Relaxed structures from a DFT study of an interstitial O2 molecule in amorphous In-Ga oxide (In:Ga = 2:1)

They can include metastable forms and reference structures, such as a clean host or a free molecule. Learned potentials proposed many of the starting structures, and made any amorphous part.

A periodic cell (Ga24In48O110, net moment 2 μB), relaxed in r2SCAN:
182
Lattice="13.2072 0 0 0 13.2072 0 0 0 13.2072" pbc="T T T"
O 4.368 11.946 0.028
O 12.916 0.794 0.098
Ga 12.618 7.625 0.075
Ga 1.506 0.325 0.329
O 4.815 7.669 0.279
O 12.92 3.777 0.433
In 5.459 5.674 0.423
O 0.716 8.933 0.351
O 9.779 11.377 0.376
In 1.637 5.078 0.527
O 3.808 4.194 0.688
Ga 11.364 4.707 0.841
O 6.533 9.861 0.97
In 11.26 12.81 0.956
O 9.949 1.187 1.093
In 7.867 11.456 1.181
In 7.11 2.789 1.396
O 12.062 6.362 1.436
Ga 3.546 11.237 1.438
O 2.28 6.846 1.525
O 1.795 11.978 1.479
O 6.815 4.807 1.704
In 0.168 10.524 1.658
O 5.298 1.724 1.753
O 8.779 7.411 1.801
O 3.502 9.447 1.845
O 1.744 1.376 1.991
In 13.127 2.654 2.349
In 3.407 2.864 2.283
In 5.504 8.803 2.316
O 1.492 4.084 2.409
O 11.154 3.829 2.494
O 11.987 11.679 2.559
O 7.245 12.769 2.695
Ga 9.309 8.82 2.878
O 8.85 10.521 2.862
O 5.72 6.913 3.05
O 11.947 1.165 3.07
In 9.987 1.893 3.104
In 7.744 6.108 3.084
Ga 11.567 6.723 3.122
O 3.996 12.115 3.062
Ga 2.366 0.031 3.194
O 8.078 2.661 3.211
In 2.398 8.208 3.233
O 0.649 9.253 3.198
O 11.079 8.482 3.293
In 5.612 0.544 3.492
O 3.573 1.34 3.899
O 3.712 4.109 3.982
O 6.159 9.852 4.036
O 10.079 5.931 4.098
In 1.492 5.157 4.202
O 12.802 6.165 4.348
In 8.195 11.835 4.336
O 8.402 8.028 4.418
O 1.098 12.688 4.392
In 12.071 12.741 4.395
O 9.76 0.036 4.487
O 13.204 3.416 4.646
In 4.851 5.802 4.58
O 2.901 6.697 4.589
In 12.518 9.238 4.737
O 3.295 9.509 4.718
In 11.348 4.373 4.911
O 7.03 5.214 4.89
O 5.955 2.046 5.037
In 4.701 11.074 4.954
O 9.948 2.852 5.25
In 7.787 3.151 5.272
O 6.365 12.601 5.255
Ga 9.8 7.266 5.402
Ga 7.048 9.024 5.437
O 11.63 10.935 5.391
In 3.983 2.729 5.586
O 0.826 8.319 5.938
O 8.317 10.345 5.979
O 11.216 8.17 6.102
In 1.854 0.02 6.211
O 2.074 2.091 6.208
O 3.81 12.606 6.176
O 12.044 0.512 6.304
O 6.277 7.562 6.279
Ga 2.479 9.044 6.261
Ga 0.683 3.244 6.354
O 1.356 5.014 6.391
In 9.954 0.799 6.46
O 4.477 4.796 6.464
Ga 6.205 0.801 6.564
Ga 7.251 5.949 6.74
O 5.546 10.251 6.825
O 7.961 1.471 6.871
O 11.661 5.256 6.934
O 8.989 6.531 6.851
In 12.921 6.944 7.006
In 10.498 10.342 7.011
O 7.506 4.059 7.224
O 2.149 10.587 7.233
O 4.924 2.052 7.445
In 2.903 5.968 7.407
O 3.528 8.004 7.48
O 9.492 12.12 7.686
O 12.781 2.91 7.767
In 7.454 11.269 7.802
In 4.088 11.485 7.942
O 12.383 10.147 8.122
O 6.023 12.806 8.068
O 1.013 12.956 8.056
In 5.497 4.1 8.262
In 5.575 8.419 8.26
Ga 0.673 11.16 8.316
In 12.489 0.936 8.357
O 10.319 1.537 8.476
Ga 11.811 4.275 8.525
O 6.508 6.108 8.481
O 2.184 2.985 8.628
In 9.937 6.767 8.643
O 1.34 7.016 8.551
O 10.03 8.973 8.55
In 8.538 2.755 8.703
O 7.327 9.397 8.706
O 11.938 7.215 8.948
O 3.921 5.307 9.083
O 1.749 3.984 9.157
O 10.082 4.494 9.215
O 4.22 9.914 9.347
In 5.094 1.085 9.39
In 2.482 8.734 9.385
O 6.492 2.723 9.549
Ga 11.748 9.126 9.568
O 3.478 12.71 9.599
O 12.016 12.643 9.729
O 1.435 10.455 9.803
In 9.896 13.006 9.83
O 12.657 4.737 10.105
O 8.274 11.711 10.083
In 8.737 9.488 10.2
O 3.733 2.336 10.42
In 0.362 6.618 10.401
O 5.472 7.612 10.426
O 0.26 1.601 10.491
In 7.105 6.178 10.516
O 9.007 7.113 10.453
Ga 4.099 6.325 10.591
In 2.265 0.865 10.678
O 8.595 1.549 10.652
O 10.693 10.196 10.746
O 8.065 4.345 10.82
O 12.98 8.616 10.916
O 2.603 7.312 11.035
O 5.585 13.15 11.039
In 4.156 11.233 11.149
Ga 9.891 4.414 11.176
O 6.104 10.496 11.33
Ga 12.577 0.13 11.449
Ga 7.218 2.724 11.375
Ga 7.062 12.09 11.398
In 13.13 3.34 11.604
O 4.878 5.053 11.646
O 10.921 3.008 11.75
O 1.152 12.546 11.743
O 10.709 0.189 11.832
In 0.753 10.369 11.756
Ga 3.841 3.399 12.007
O 1.982 3.959 11.966
O 2.805 9.977 12.133
O 8.468 9.183 12.233
O 5.668 2.612 12.427
In 6.339 8.741 12.38
Ga 9.742 1.674 12.472
O 0.322 6.272 12.452
O 7.154 6.686 12.582
Ga 10.687 10.185 12.578
O 2.979 1.182 12.736
O 10.258 5.438 12.715
In 9.188 7.287 12.888
O 8.292 2.766 12.954
O 12.365 11.084 12.972
O 7.247 12.912 13.018
In 5.177 0.633 13.054
In 2.781 8.196 13.187
O 10.982 8.436 13.169

A periodic cell (Ga24In48O110, net moment 2 μB), relaxed in HSE06:
182
Lattice="13.2072 0 0 0 13.2072 0 0 0 13.2072" pbc="T T T"
O 4.382 11.937 0.045
O 12.898 0.768 0.123
Ga 12.624 7.628 0.059
Ga 1.482 0.304 0.348
O 4.819 7.67 0.257
O 12.933 3.782 0.422
In 5.456 5.681 0.396
O 0.715 8.933 0.358
O 9.764 11.351 0.385
In 1.647 5.082 0.531
O 3.824 4.184 0.693
Ga 11.379 4.714 0.825
In 11.243 12.772 0.937
O 6.576 9.813 0.991
O 9.995 1.183 1.133
In 7.856 11.443 1.194
In 7.097 2.804 1.395
O 12.066 6.366 1.424
Ga 3.535 11.24 1.444
O 2.285 6.86 1.487
O 1.784 11.963 1.486
O 5.308 1.718 1.746
O 6.807 4.821 1.679
In 0.156 10.517 1.665
O 8.782 7.401 1.812
O 3.518 9.446 1.848
O 1.738 1.372 2
In 13.123 2.656 2.338
In 3.403 2.852 2.272
In 5.501 8.812 2.33
O 1.49 4.082 2.409
O 11.171 3.832 2.47
O 12.004 11.709 2.553
O 7.215 12.739 2.703
Ga 9.314 8.815 2.885
O 8.831 10.509 2.878
O 11.961 1.213 3.15
In 10.003 1.908 3.12
In 7.72 6.117 3.072
Ga 11.57 6.715 3.11
O 5.719 6.929 3.067
O 3.977 12.109 3.073
Ga 2.361 0.032 3.203
O 8.09 2.674 3.191
In 2.389 8.215 3.208
O 0.643 9.258 3.206
O 11.081 8.472 3.295
In 5.598 0.535 3.487
O 3.578 1.336 3.891
O 3.726 4.082 3.965
O 10.101 5.924 4.1
O 6.134 9.831 4.062
In 1.472 5.158 4.199
O 12.809 6.166 4.327
In 8.182 11.843 4.334
O 8.423 8.024 4.428
O 1.095 12.705 4.407
In 12.067 12.74 4.396
O 9.74 0.035 4.484
In 4.831 5.77 4.54
O 2.896 6.681 4.518
O 0.002 3.446 4.67
In 12.513 9.222 4.743
O 3.284 9.501 4.715
In 11.353 4.374 4.918
O 7.026 5.234 4.879
O 5.956 2.045 5.021
In 4.689 11.063 4.974
O 9.94 2.87 5.229
In 7.783 3.154 5.245
O 6.336 12.604 5.25
Ga 9.818 7.249 5.401
Ga 7.082 9.023 5.428
O 11.631 10.921 5.388
In 3.99 2.729 5.572
O 0.823 8.314 5.946
O 8.297 10.373 5.974
O 11.231 8.15 6.099
In 1.855 0.053 6.208
O 2.079 2.107 6.194
O 3.772 12.573 6.193
O 12.004 0.497 6.298
Ga 2.485 9.022 6.255
In 9.93 0.794 6.446
Ga 0.695 3.267 6.367
O 4.482 4.808 6.439
O 1.392 5.022 6.39
O 6.345 7.606 6.35
Ga 6.2 0.808 6.557
Ga 7.269 5.951 6.74
O 7.952 1.468 6.847
O 11.708 5.239 6.937
O 9.02 6.501 6.851
O 5.513 10.281 6.856
In 12.923 6.951 7.018
In 10.505 10.382 7.024
O 7.521 4.042 7.186
O 2.168 10.524 7.282
O 4.921 2.055 7.433
In 2.92 5.968 7.413
O 3.541 7.989 7.473
O 9.469 12.131 7.683
O 12.805 2.9 7.787
In 7.445 11.293 7.794
In 4.077 11.492 7.964
O 0.978 12.929 8.017
O 12.368 10.176 8.139
O 6.017 12.824 8.067
In 5.509 4.103 8.231
In 12.462 0.922 8.32
In 5.58 8.471 8.261
Ga 0.69 11.136 8.307
O 10.305 1.56 8.432
Ga 11.816 4.267 8.533
O 6.537 6.039 8.481
O 10.029 8.99 8.533
O 2.226 2.998 8.605
In 9.944 6.786 8.639
O 1.344 7.02 8.554
In 8.521 2.751 8.667
O 7.318 9.455 8.728
O 11.936 7.23 8.941
O 3.928 5.292 9.069
O 1.776 3.926 9.198
O 10.092 4.501 9.226
In 5.089 1.095 9.398
In 2.484 8.743 9.363
O 4.21 9.919 9.364
O 6.476 2.74 9.534
Ga 11.746 9.133 9.57
O 3.47 12.7 9.625
O 11.961 12.72 9.74
O 1.402 10.426 9.812
In 9.858 13.079 9.843
O 12.679 4.747 10.097
O 8.29 11.733 10.11
In 8.748 9.508 10.189
O 3.722 2.305 10.449
In 0.361 6.634 10.396
O 9.002 7.123 10.423
O 5.495 7.598 10.376
O 0.284 1.615 10.534
In 7.125 6.182 10.498
O 8.596 1.591 10.575
Ga 4.115 6.333 10.56
In 2.267 0.841 10.727
O 10.694 10.178 10.753
O 8.059 4.354 10.859
O 12.963 8.607 10.93
O 2.63 7.335 11.011
O 5.589 13.147 11.035
Ga 9.887 4.408 11.172
In 4.157 11.222 11.169
Ga 7.226 2.717 11.358
O 6.092 10.485 11.357
Ga 7.053 12.075 11.405
Ga 12.561 0.167 11.453
In 13.159 3.37 11.598
O 4.859 5.066 11.645
O 1.104 12.535 11.743
O 10.93 3.027 11.776
In 0.737 10.365 11.765
O 10.688 0.214 11.857
Ga 3.856 3.413 12.001
O 1.997 3.96 11.992
O 8.479 9.163 12.21
O 2.787 9.998 12.153
O 5.67 2.602 12.41
O 0.335 6.277 12.439
In 6.36 8.737 12.391
Ga 9.789 1.703 12.539
O 7.156 6.694 12.562
Ga 10.67 10.159 12.581
O 10.25 5.438 12.712
O 2.964 1.125 12.76
In 9.185 7.279 12.894
In 5.179 0.625 13.049
O 8.274 2.692 12.955
O 12.347 11.05 12.991
O 7.225 12.879 13.029
In 2.79 8.204 13.166
O 10.976 8.415 13.165

A periodic cell (Ga24In48O110, charge -1, net moment 1 μB), relaxed in r2SCAN:
182
Lattice="13.2072 0 0 0 13.2072 0 0 0 13.2072" pbc="T T T"
Ga 12.612 7.689 0.014
O 4.38 12.031 0.012
O 12.923 0.82 0.096
Ga 1.53 0.394 0.267
O 4.818 7.723 0.262
O 0.719 8.98 0.343
O 12.969 3.819 0.418
In 5.464 5.728 0.429
O 9.782 11.432 0.365
In 1.652 5.118 0.516
O 3.821 4.247 0.666
Ga 11.398 4.742 0.801
In 11.269 12.864 0.941
O 6.528 9.911 0.958
O 9.964 1.244 1.087
In 7.87 11.501 1.163
In 7.143 2.841 1.374
O 12.056 6.412 1.402
Ga 3.543 11.277 1.388
O 1.804 12.041 1.439
O 2.292 6.895 1.474
In 0.179 10.585 1.642
O 5.337 1.775 1.721
O 6.837 4.856 1.685
O 8.774 7.441 1.8
O 3.501 9.491 1.816
O 1.773 1.44 1.952
In 3.438 2.919 2.265
In 5.5 8.846 2.301
In 13.158 2.72 2.384
O 1.519 4.147 2.424
O 11.186 3.878 2.459
O 11.982 11.724 2.541
O 7.277 12.816 2.682
O 8.846 10.555 2.847
Ga 9.297 8.852 2.878
O 5.716 6.955 3.039
O 4.002 12.128 3.029
Ga 2.381 0.076 3.15
O 11.976 1.224 3.09
In 10.023 1.961 3.098
In 7.739 6.139 3.092
Ga 11.521 6.72 3.088
O 8.116 2.738 3.19
In 2.385 8.237 3.177
O 0.658 9.318 3.182
O 11.061 8.491 3.282
In 5.626 0.567 3.45
O 3.632 1.358 3.834
O 3.812 4.159 3.938
O 6.158 9.89 4.017
O 10.061 5.938 4.114
In 1.433 5.216 4.223
O 12.771 6.252 4.329
In 8.202 11.871 4.327
O 1.116 12.732 4.349
O 8.392 8.058 4.415
In 12.088 12.763 4.385
O 9.767 0.073 4.473
O 2.879 6.732 4.545
In 4.845 5.875 4.602
O 0.024 3.535 4.718
In 12.511 9.23 4.705
O 3.316 9.498 4.681
O 7.019 5.242 4.894
In 4.678 11.101 4.925
O 5.997 2.067 5.004
In 11.371 4.42 5.002
O 6.341 12.623 5.229
O 9.959 2.892 5.251
In 7.806 3.188 5.261
Ga 9.785 7.289 5.405
Ga 7.025 9.065 5.433
O 11.648 10.943 5.373
In 4.039 2.781 5.527
O 2.064 2.199 5.857
O 0.827 8.336 5.905
O 8.311 10.376 5.961
O 11.194 8.21 6.1
In 1.833 0.178 6.163
Ga 2.534 8.944 6.208
O 3.725 12.57 6.163
O 12.045 0.513 6.287
O 6.27 7.578 6.256
O 1.28 5.189 6.427
Ga 6.223 0.829 6.536
In 9.978 0.826 6.452
Ga 0.797 3.353 6.492
O 4.455 4.819 6.479
Ga 7.234 5.961 6.746
O 7.973 1.484 6.849
O 5.548 10.261 6.79
O 8.956 6.585 6.864
O 11.595 5.376 6.974
In 12.928 7.01 7.029
In 10.507 10.343 6.994
O 7.514 4.078 7.224
O 4.926 2.066 7.401
O 3.592 7.935 7.445
O 2.223 10.365 7.353
In 2.882 5.931 7.49
O 12.59 2.932 7.602
O 9.506 12.126 7.67
In 7.463 11.302 7.787
In 4.078 11.501 7.926
O 0.945 12.816 7.898
O 6.016 12.825 8.034
O 12.38 10.084 8.107
In 5.583 8.437 8.241
Ga 0.682 11.069 8.246
In 12.553 0.966 8.329
O 1.964 3.211 8.305
In 5.452 4.106 8.289
O 10.306 1.547 8.47
O 1.842 1.909 8.473
Ga 11.834 4.319 8.517
O 6.457 6.112 8.474
In 9.955 6.78 8.639
O 1.353 7.116 8.551
O 10.026 8.988 8.554
In 8.544 2.767 8.683
O 7.322 9.433 8.692
O 11.948 7.246 8.99
O 3.859 5.276 9.156
O 10.134 4.551 9.26
In 2.507 8.816 9.289
In 5.077 1.114 9.355
O 4.257 9.953 9.35
O 6.511 2.73 9.518
Ga 11.739 9.139 9.596
O 3.475 12.748 9.581
O 12.03 12.692 9.712
O 1.4 10.474 9.809
In 9.92 13.031 9.813
O 12.894 4.74 9.958
O 8.276 11.755 10.066
In 8.733 9.519 10.184
O 3.794 2.451 10.371
In 0.413 6.676 10.397
O 8.986 7.15 10.435
O 5.471 7.656 10.408
O 0.185 1.668 10.511
In 7.085 6.213 10.513
In 2.253 1.024 10.567
Ga 4.089 6.38 10.596
O 8.617 1.597 10.654
O 10.686 10.25 10.735
O 8.051 4.383 10.789
O 5.603 0.006 11.014
O 2.61 7.406 11.019
O 12.942 8.645 10.987
In 4.146 11.314 11.135
Ga 9.86 4.454 11.194
O 6.093 10.558 11.329
Ga 12.586 0.186 11.44
Ga 7.232 2.754 11.355
Ga 7.068 12.142 11.384
In 13.168 3.434 11.571
O 4.914 5.128 11.643
O 1.181 12.634 11.695
O 10.715 0.236 11.823
O 10.947 3.091 11.767
In 0.76 10.441 11.751
O 2.014 4.056 11.925
Ga 3.862 3.468 11.963
O 8.462 9.234 12.22
O 2.81 10.087 12.18
O 5.701 2.683 12.418
O 0.298 6.293 12.432
In 6.335 8.796 12.362
Ga 9.768 1.729 12.46
O 7.156 6.741 12.576
Ga 10.687 10.239 12.568
O 2.988 1.278 12.667
O 10.26 5.498 12.702
O 8.329 2.84 12.932
In 9.182 7.338 12.887
In 5.177 0.712 13.018
O 12.368 11.137 12.957
O 7.256 12.965 13.003
In 2.785 8.259 13.151
O 10.967 8.497 13.177

A periodic cell (Ga24In48O110, charge -1, net moment 1 μB), relaxed in HSE06:
182
Lattice="13.2072 0 0 0 13.2072 0 0 0 13.2072" pbc="T T T"
Ga 12.594 7.683 0.022
O 4.344 11.992 0.061
O 4.783 7.703 0.227
Ga 1.52 0.34 0.273
O 12.929 0.915 0.256
O 12.953 3.897 0.303
O 9.71 11.382 0.338
In 5.413 5.724 0.385
O 0.672 8.971 0.43
In 1.646 5.104 0.53
O 3.829 4.203 0.668
Ga 11.333 4.748 0.724
In 11.196 12.802 0.859
O 6.517 9.795 1.01
O 9.962 1.206 1.084
In 7.816 11.402 1.173
O 11.988 6.391 1.339
In 7.084 2.834 1.366
Ga 3.483 11.231 1.428
O 1.764 12.001 1.424
O 2.312 6.857 1.466
O 5.315 1.729 1.729
O 6.75 4.842 1.661
In 0.126 10.607 1.677
O 8.835 7.352 1.795
O 3.419 9.443 1.848
O 1.824 1.363 1.932
In 13.073 2.531 1.993
In 3.389 2.869 2.25
O 11.119 3.748 2.239
O 1.447 4.004 2.362
In 5.373 8.853 2.357
O 11.954 11.827 2.516
O 7.186 12.68 2.693
Ga 9.423 8.764 2.848
O 8.836 10.434 2.841
In 10.017 1.988 3.047
In 7.644 6.16 3.002
Ga 11.855 6.743 3.092
O 5.704 6.971 3.054
O 3.96 12.092 3.062
Ga 2.366 0.047 3.18
O 8.087 2.706 3.162
In 2.147 8.109 3.24
O 11.983 1.377 3.274
O 11.188 8.472 3.266
O 0.768 9.615 3.319
In 5.585 0.508 3.452
O 0.303 6.775 3.809
O 3.612 1.338 3.859
O 3.728 4.139 3.925
O 6.17 9.82 4.059
In 1.554 5.128 4.17
O 10.613 5.897 4.24
In 8.198 11.803 4.289
O 9.7 0.042 4.442
O 8.549 7.912 4.387
O 1.086 12.791 4.391
In 12.054 12.801 4.379
In 4.847 5.827 4.563
O 2.963 6.701 4.576
In 12.57 9.279 4.746
O 3.347 9.464 4.684
O 7.051 5.249 4.838
O 0.049 3.76 4.86
O 5.953 2.035 4.983
In 4.693 11.053 4.981
In 7.741 3.155 5.216
O 6.334 12.588 5.245
O 9.866 2.842 5.267
In 11.345 4.212 5.27
Ga 7.184 8.944 5.323
Ga 9.967 7.195 5.402
O 11.609 10.959 5.359
In 4.025 2.771 5.523
O 2.055 2.262 5.912
O 8.318 10.325 5.918
O 0.857 8.426 6.005
O 11.298 8.202 6.115
In 1.87 0.23 6.167
Ga 2.579 9.001 6.232
O 3.731 12.587 6.186
O 11.902 0.519 6.278
O 6.394 7.606 6.303
In 9.848 0.749 6.428
O 4.491 4.807 6.444
Ga 6.164 0.803 6.536
O 1.326 5.294 6.493
Ga 0.851 3.47 6.587
Ga 7.296 5.953 6.732
O 7.901 1.47 6.831
O 9.055 6.499 6.823
O 5.484 10.327 6.883
O 11.676 5.434 7.024
In 10.507 10.373 6.994
In 13.015 7.074 7.126
O 7.518 4.054 7.162
O 4.909 2.069 7.406
O 2.248 10.412 7.391
In 2.962 6.009 7.455
O 3.635 7.99 7.471
O 12.564 2.97 7.6
O 9.414 12.102 7.648
In 7.397 11.286 7.704
O 0.875 12.849 7.835
In 4.058 11.547 7.977
O 12.36 10.161 8.13
O 5.999 12.842 8.062
In 12.463 0.975 8.237
In 5.595 8.502 8.233
Ga 0.695 11.1 8.24
In 5.466 4.102 8.258
O 10.208 1.55 8.429
O 1.919 3.224 8.385
O 1.825 1.936 8.506
O 6.509 6.041 8.453
O 10.027 9.011 8.528
In 8.491 2.754 8.634
Ga 11.859 4.369 8.554
In 9.978 6.824 8.624
O 1.407 7.187 8.605
O 7.316 9.487 8.706
O 11.963 7.297 9.021
O 3.885 5.285 9.114
O 10.154 4.591 9.248
In 2.52 8.874 9.349
In 5.074 1.115 9.384
O 4.245 9.998 9.409
O 6.514 2.719 9.508
Ga 11.747 9.175 9.598
O 3.442 12.764 9.632
O 11.942 12.814 9.69
O 1.357 10.509 9.827
In 9.852 13.09 9.835
O 12.939 4.809 9.95
O 8.294 11.763 10.135
In 8.732 9.541 10.17
O 5.49 7.636 10.345
O 3.794 2.44 10.386
In 0.452 6.742 10.421
O 8.962 7.176 10.376
O 0.203 1.709 10.55
In 7.1 6.215 10.477
In 2.242 1.036 10.59
Ga 4.097 6.386 10.563
O 8.625 1.593 10.692
O 10.676 10.239 10.735
O 8.043 4.371 10.764
O 2.648 7.429 11.027
O 12.94 8.685 11.008
O 5.588 13.182 11.028
Ga 9.852 4.446 11.143
In 4.139 11.301 11.188
Ga 12.55 0.266 11.405
Ga 7.236 2.754 11.362
O 6.072 10.535 11.393
Ga 7.052 12.113 11.417
In 0.009 3.5 11.514
O 4.896 5.122 11.62
O 10.936 3.099 11.749
O 1.044 12.655 11.729
In 0.718 10.456 11.779
O 10.739 0.254 11.876
O 2.04 4.059 11.939
Ga 3.876 3.476 11.956
O 8.447 9.199 12.195
O 2.748 10.081 12.186
O 5.698 2.642 12.412
O 0.353 6.346 12.428
In 6.327 8.764 12.386
Ga 9.768 1.768 12.484
O 7.141 6.721 12.549
O 2.967 1.192 12.64
O 10.243 5.521 12.609
Ga 10.646 10.198 12.562
In 9.164 7.318 12.865
In 5.157 0.668 13.03
O 8.306 2.842 12.956
O 12.316 11.107 12.991
O 7.199 12.903 13.05
In 2.751 8.262 13.188
O 10.938 8.472 13.161

A periodic cell (Ga24In48O110, charge -2), relaxed in r2SCAN:
182
Lattice="13.2072 0 0 0 13.2072 0 0 0 13.2072" pbc="T T T"
O 11.037 8.597 0.064
Ga 1.425 0.438 0.243
O 4.84 7.679 0.335
O 0.753 9.126 0.318
O 9.652 11.479 0.338
O 12.879 3.808 0.491
In 5.545 5.686 0.502
In 1.618 5.148 0.585
O 3.74 4.535 0.748
In 11.033 13.06 0.901
O 9.662 1.496 1.029
Ga 11.37 4.767 0.975
O 6.54 9.892 1.006
In 7.768 11.543 1.2
O 12.09 6.473 1.306
Ga 3.44 11.329 1.418
O 1.692 12.09 1.417
In 7.301 2.7 1.474
O 2.204 6.978 1.583
In 0.007 10.653 1.587
O 5.303 1.841 1.657
O 6.919 4.743 1.746
O 3.477 9.536 1.777
O 1.7 1.49 1.931
O 8.771 7.543 1.89
In 3.459 3.046 2.215
In 5.449 8.774 2.277
In 13.157 2.759 2.495
O 1.5 4.178 2.458
O 11.825 11.835 2.455
O 11.208 3.901 2.64
O 7.213 12.907 2.688
O 8.816 10.654 2.882
O 11.885 1.212 2.952
O 5.749 6.896 3.042
Ga 11.604 6.87 2.992
Ga 9.243 8.942 2.975
O 3.932 12.239 2.997
In 7.782 6.132 3.099
Ga 2.306 0.178 3.155
In 10.008 2.068 3.172
In 2.313 8.341 3.196
O 0.584 9.457 3.183
O 8.058 2.651 3.349
O 11.043 8.598 3.316
In 5.574 0.695 3.467
O 3.541 1.467 3.83
O 3.738 4.196 3.979
O 10.116 6.052 3.984
O 6.08 9.839 3.99
In 1.532 5.286 4.247
O 12.814 6.242 4.22
In 8.174 11.971 4.341
O 1.043 12.837 4.365
In 12.008 12.811 4.362
O 9.751 0.157 4.497
O 2.942 6.835 4.546
O 8.349 8.131 4.496
In 4.87 5.862 4.643
O 0.013 3.455 4.702
In 12.481 9.313 4.747
O 3.177 9.636 4.673
In 4.652 11.146 4.832
In 11.402 4.551 4.945
O 7.056 5.281 4.933
O 5.899 2.157 5.039
O 6.328 12.706 5.211
O 9.952 3.014 5.292
Ga 9.81 7.332 5.338
In 7.749 3.28 5.381
Ga 6.918 9.126 5.507
O 11.648 11.034 5.45
In 3.886 2.784 5.58
O 8.277 10.442 5.941
O 0.738 8.35 5.952
O 11.139 8.309 6.117
O 3.779 12.6 6.142
Ga 2.399 9.086 6.222
In 1.805 13.162 6.247
O 12.034 0.595 6.289
O 2.061 2.038 6.335
Ga 0.737 3.3 6.418
O 1.537 4.985 6.359
O 6.303 7.555 6.386
Ga 6.168 0.897 6.543
In 9.928 0.963 6.452
O 4.395 4.764 6.486
O 5.56 10.26 6.636
O 9.224 6.264 6.664
O 7.91 1.628 6.875
O 11.935 5.304 6.932
Ga 7.401 6.064 6.864
In 10.436 10.343 7.034
O 1.995 10.741 7.044
In 12.845 7.176 7.249
O 4.858 2.053 7.421
O 7.316 4.235 7.392
O 3.368 8.105 7.444
In 2.931 6.026 7.534
In 7.427 11.402 7.707
O 9.465 12.191 7.651
In 4.1 11.316 7.822
O 12.904 2.96 7.874
O 5.975 12.856 8
In 5.35 4.051 8.248
O 12.286 10.018 8.159
Ga 0.573 11.04 8.24
O 0.921 12.922 8.156
In 12.377 1.002 8.372
O 10.303 1.639 8.425
In 5.66 8.271 8.414
Ga 11.866 4.344 8.55
O 9.852 8.979 8.593
O 4.849 6.202 8.684
O 7.591 6.734 8.69
In 9.75 6.765 8.665
O 1.295 7.012 8.727
O 7.178 9.639 8.703
In 8.516 2.89 8.932
O 11.752 7.228 9.002
O 10.109 4.504 9.101
O 2.562 4.623 9.218
In 4.937 1.034 9.342
O 4.271 9.779 9.285
O 3.499 12.419 9.484
O 6.303 2.736 9.591
In 2.519 8.631 9.584
Ga 11.646 9.014 9.679
O 1.365 10.361 9.707
O 11.877 12.595 9.703
In 9.826 13.093 9.773
O 3.122 1.917 9.923
O 3.761 4.381 10.046
In 1.852 0.357 10.073
O 8.207 11.832 10.082
O 12.637 4.626 10.222
In 8.62 9.731 10.158
O 0.027 1.478 10.442
O 8.581 1.429 10.526
In 1.154 5.761 10.505
Ga 4.515 6.189 10.549
O 5.749 7.701 10.631
O 8.108 4.277 10.677
In 7.387 6.283 10.743
O 10.63 10.243 10.722
O 9.546 6.596 10.854
O 2.937 7.025 11.044
O 5.466 13.148 10.998
O 12.866 8.641 11.096
In 4.226 11.142 11.091
Ga 9.923 4.714 11.167
Ga 6.57 3.324 11.388
O 6.188 10.561 11.413
Ga 7.02 12.244 11.398
Ga 3.217 2.889 11.522
Ga 12.404 13.18 11.473
O 5.684 5.1 11.571
O 10.697 3.096 11.68
In 12.856 3.078 11.724
In 0.727 10.379 11.704
O 1.083 12.487 11.686
O 2.819 9.712 11.781
O 10.579 0.282 11.906
O 1.724 3.957 11.893
O 4.991 2.596 12.054
O 8.548 9.109 12.113
Ga 9.406 1.803 12.249
O 0.632 6.448 12.438
In 6.429 8.758 12.442
O 2.831 1.303 12.641
Ga 10.597 10.277 12.555
O 7.718 2.66 12.72
O 7.311 6.784 12.821
O 12.262 11.266 12.839
Ga 12.694 7.828 12.888
In 5.025 0.711 12.983
In 9.354 7.306 13.044
O 10.045 5.277 13.054
O 4.166 11.989 13.133
O 7.08 12.995 13.057
O 12.843 0.9 13.181
In 2.792 8.157 13.171
